Relaxed crystal structures

Er2Ni2Cd (P4/mbm), relaxed in r2SCAN:
{"group": "P4/mbm", "cell": {"a": 7.263, "c": 3.6}, "sites": [["Er", "4g", 0.1757, 0.6757, 0], ["Ni", "4h", 0.3831, 0.8831, 0.5], ["Cd", "2b", 0, 0, 0.5]]}

Tm2Ni2In (P4/mbm), relaxed in r2SCAN:
{"group": "P4/mbm", "cell": {"a": 7.297, "c": 3.547}, "sites": [["Tm", "4g", 0.1745, 0.6745, 0], ["Ni", "4h", 0.3807, 0.8807, 0.5], ["In", "2b", 0, 0, 0.5]]}
